Relaxed surfaces of CdGe3Li2 (P3m1)

Miller indices refer to the conventional cell with roughly a = 4.3 Å, c = 6.8 Å. A slab's termination, or an adsorbate's site, needn't be the most stable one. Unless it was free, the lattice is the bulk crystal's, which may come from another functional.

A (0001) slab (2 Cd, 6 Ge and 4 Li atoms), relaxed in r2SCAN with the first 5 atoms held:
12
Lattice="4.3232 0 0 -2.1616 3.744 0 0 0 27.1381" pbc="T T F"
Li 0 0 11.131
Ge 2.162 1.248 12.127
Cd 0 2.496 12.923
Li 0 0 14.215
Ge 0 2.496 15.692
Li 0 0 7.593
Ge 0 2.496 8.548
Ge 2.162 1.248 9.582
Ge 2.162 1.248 16.591
Li 0 0 18.176
Ge 2.162 1.248 19.153
Cd 0 2.496 19.63

A (0001) slab (4 Cd, 12 Ge and 8 Li atoms), relaxed in r2SCAN with the first 10 atoms held:
24
Lattice="4.3232 0 0 0 7.488 0 0 0 28.4297" pbc="T T F"
Ge 2.162 1.248 12.127
Ge 0 4.992 12.127
Cd 0 2.496 12.923
Cd 2.162 6.24 12.923
Li 0 0 14.215
Li 2.162 3.744 14.215
Ge 0 2.496 15.692
Ge 2.162 6.24 15.692
Ge 2.162 1.248 16.605
Ge 0 4.992 16.605
Li 0 0.054 7.643
Ge 0 2.546 8.517
Ge 2.162 6.205 8.54
Ge 2.162 1.255 9.568
Ge 0 4.984 9.557
Li 0 0.027 10.968
Li 2.162 3.717 10.972
Li 2.162 3.779 17.736
Li 0 7.404 18.075
Ge 2.162 1.239 19.147
Ge 0 4.983 19.4
Cd 0 2.437 19.499
Cd 2.162 6.301 19.771
Li 2.162 3.692 20.54

A (01-11) slab (5 Cd, 15 Ge and 10 Li atoms), relaxed in r2SCAN with the first 15 atoms held:
30
Lattice="4.3232 0 0 -2.1616 7.9603 0 0 0 30.642" pbc="T T F"
Ge 2.162 2.215 11.97
Li 0 4.645 12.089
Ge 2.162 6.535 12.496
Ge 0 7.928 13.168
Li 0 1.923 13.54
Cd 2.162 4.092 13.798
Ge 0 3.976 15.274
Li 2.162 6.406 15.393
Ge 2.162 0.336 15.8
Ge 0 1.728 16.472
Li 2.162 3.684 16.844
Cd 0 5.853 17.102
Ge 2.162 5.737 18.578
Li 2.162 0.206 18.697
Ge 0 2.097 19.104
Cd 0 6.996 7.586
Ge 0 0.319 8.527
Li 2.162 2.061 8.457
Ge 0 4.841 9.252
Ge 2.162 6.146 10.001
Li 2.162 0.007 10.42
Cd 0 2.317 10.363
Ge 2.162 3.475 19.681
Li 0 5.498 20.056
Cd 2.162 7.612 20.513
Ge 0 7.336 22.126
Ge 2.162 3.407 22.245
Li 0 1.57 22.607
Ge 0 4.838 22.603
Li 2.162 6.241 23.228

A (10-11) slab (5 Cd, 15 Ge and 10 Li atoms), relaxed in r2SCAN with the first 12 atoms held:
30
Lattice="4.3232 0 0 2.1616 7.9603 0 0 0 29.4496" pbc="T T F"
Ge 4.323 4.305 11.715
Ge 4.323 0.078 12.29
Li 2.162 2.839 12.347
Ge 2.162 0.297 13.821
Li 2.162 5.561 13.798
Cd 4.323 3.834 14.292
Ge 2.162 2.544 15.019
Ge 4.323 6.278 15.594
Li 4.323 1.078 15.652
Li 4.323 3.8 17.102
Ge 2.162 6.496 17.125
Cd 2.162 2.073 17.596
Li 4.324 1.916 7.037
Ge 2.162 3.501 7.283
Cd 4.327 7.325 7.923
Ge 2.165 5.844 8.092
Li 4.325 4.391 8.845
Ge 2.162 1.8 9.127
Ge 4.324 2.006 10.655
Cd 2.162 5.587 10.776
Li 4.323 7.41 10.764
Ge 4.323 0.772 18.464
Ge 2.161 4.544 18.681
Li 4.323 7.323 18.973
Ge 4.323 4.793 20.039
Cd 2.161 7.557 20.889
Li 2.161 2.866 20.955
Ge 4.323 6.459 21.979
Ge 4.323 3.899 22.35
Li 2.161 5.296 23.008

A (01-12) slab (5 Cd, 15 Ge and 10 Li atoms), relaxed in r2SCAN with the first 8 atoms held:
30
Lattice="4.3232 0 0 0 10.2674 0 0 0 26.0612" pbc="T T F"
Ge 2.162 3.993 11.186
Cd 2.162 6.358 12.313
Li 0 4.221 12.767
Ge 0 0.715 12.856
Ge 2.162 2.25 13.044
Li 2.162 9.062 13.079
Ge 0 6.723 13.748
Cd 0 9.089 14.875
Li 0 8.503 6.884
Ge 0 5.981 7.598
Cd 2.162 10.139 7.718
Li 2.162 4.501 8.175
Ge 2.162 7.386 8.233
Ge 0 1.15 8.465
Cd 0 3.601 9.65
Li 2.162 1.545 10.16
Li 0 6.397 10.378
Ge 2.162 8.398 10.536
Ge 0 9.885 10.543
Ge 2.162 3.306 15.321
Ge 0 4.799 15.348
Li 2.162 6.862 15.365
Li 0 1.303 16.505
Ge 2.162 9.366 16.582
Ge 0 5.652 17.722
Cd 2.162 2.669 18.025
Ge 2.162 7.185 18.029
Li 0 8.78 18.053
Ge 0 3.611 19.268
Li 2.162 5.087 19.812
